Relaxed surfaces of Si3Ga2Se2 (P-3m1)

Miller indices refer to the conventional cell with roughly a = 3.8 Å, c = 25.3 Å. A slab's termination, or an adsorbate's site, needn't be the most stable one. Unless it was free, the lattice is the bulk crystal's, which may come from another functional.

A (0001) slab (4 Ga, 4 Se and 6 Si atoms), relaxed in r2SCAN+rVV10 with the first 6 atoms held:
14
Lattice="3.809 0 0 -1.9045 3.2987 0 0 0 35.979" pbc="T T F"
Ga 0 2.199 13.663
Se 0 0 14.787
Se 0 2.199 18.039
Ga 1.905 1.1 19.164
Si 1.905 1.1 21.554
Si 0 0 22.346
Se 0 0 6.976
Ga 1.905 1.1 8.1
Si 1.905 1.1 10.49
Si 0 2.199 11.273
Si 0 0 24.699
Si 0 2.199 25.487
Ga 0 2.199 27.877
Se 1.905 1.1 29.001

A (10-10) slab (16 Ga, 16 Se and 24 Si atoms), relaxed in r2SCAN+rVV10:
56
Lattice="3.809 0 0 0 25.2909 0 0 0 27.1349" pbc="T T F"
Se 0 4.435 7.116
Si 0 12.258 7.365
Si 1.905 13.517 7.84
Si 1.905 0.933 7.955
Ga 1.905 3.356 8.016
Se 1.905 7.358 8.041
Ga 1.905 15.827 8.169
Se 0 17.278 8.703
Si 0 0.169 9.01
Ga 0 8.267 9.106
Si 0 10.713 9.204
Ga 0 23.134 9.42
Se 1.905 21.724 10.026
Si 1.905 13.655 10.234
Si 1.905 11.31 10.411
Se 1.905 4.086 10.481
Si 0 14.478 11.286
Ga 0 16.847 11.261
Si 0 0.528 11.381
Ga 0 2.944 11.445
Se 0 7.206 11.488
Se 1.905 18.105 12.168
Ga 1.905 22.577 12.448
Si 1.905 24.965 12.436
Ga 1.905 8.216 12.614
Si 1.905 10.598 12.623
Se 0 21.356 13.374
Si 0 13.811 13.507
Si 0 11.48 13.628
Se 0 3.935 13.761
Si 1.905 14.693 14.512
Ga 1.905 17.075 14.52
Si 1.905 0.326 14.699
Ga 1.905 2.714 14.687
Se 1.905 7.186 14.967
Se 0 18.085 15.647
Ga 0 22.347 15.69
Si 0 10.813 15.849
Si 0 24.763 15.754
Ga 0 8.444 15.874
Si 1.905 13.981 16.724
Se 1.905 21.205 16.654
Si 1.905 11.636 16.901
Se 1.905 3.567 17.109
Ga 0 2.157 17.715
Si 0 14.578 17.931
Ga 0 17.024 18.029
Si 0 25.122 18.125
Se 0 8.013 18.431
Ga 1.905 9.464 18.966
Se 1.905 17.933 19.094
Ga 1.905 21.934 19.119
Si 1.905 24.357 19.18
Si 1.905 11.774 19.295
Si 0 13.033 19.77
Se 0 20.856 20.019
